Relaxed crystal structures

FeAs (Pnma), relaxed in r2SCAN+rVV10:
{"group": "Pnma", "cell": {"a": 5.505, "b": 3.309, "c": 6.036}, "sites": [["Fe", "4c", 0.0043, 0.25, 0.2033], ["As", "4c", 0.2048, 0.25, 0.5741]]}
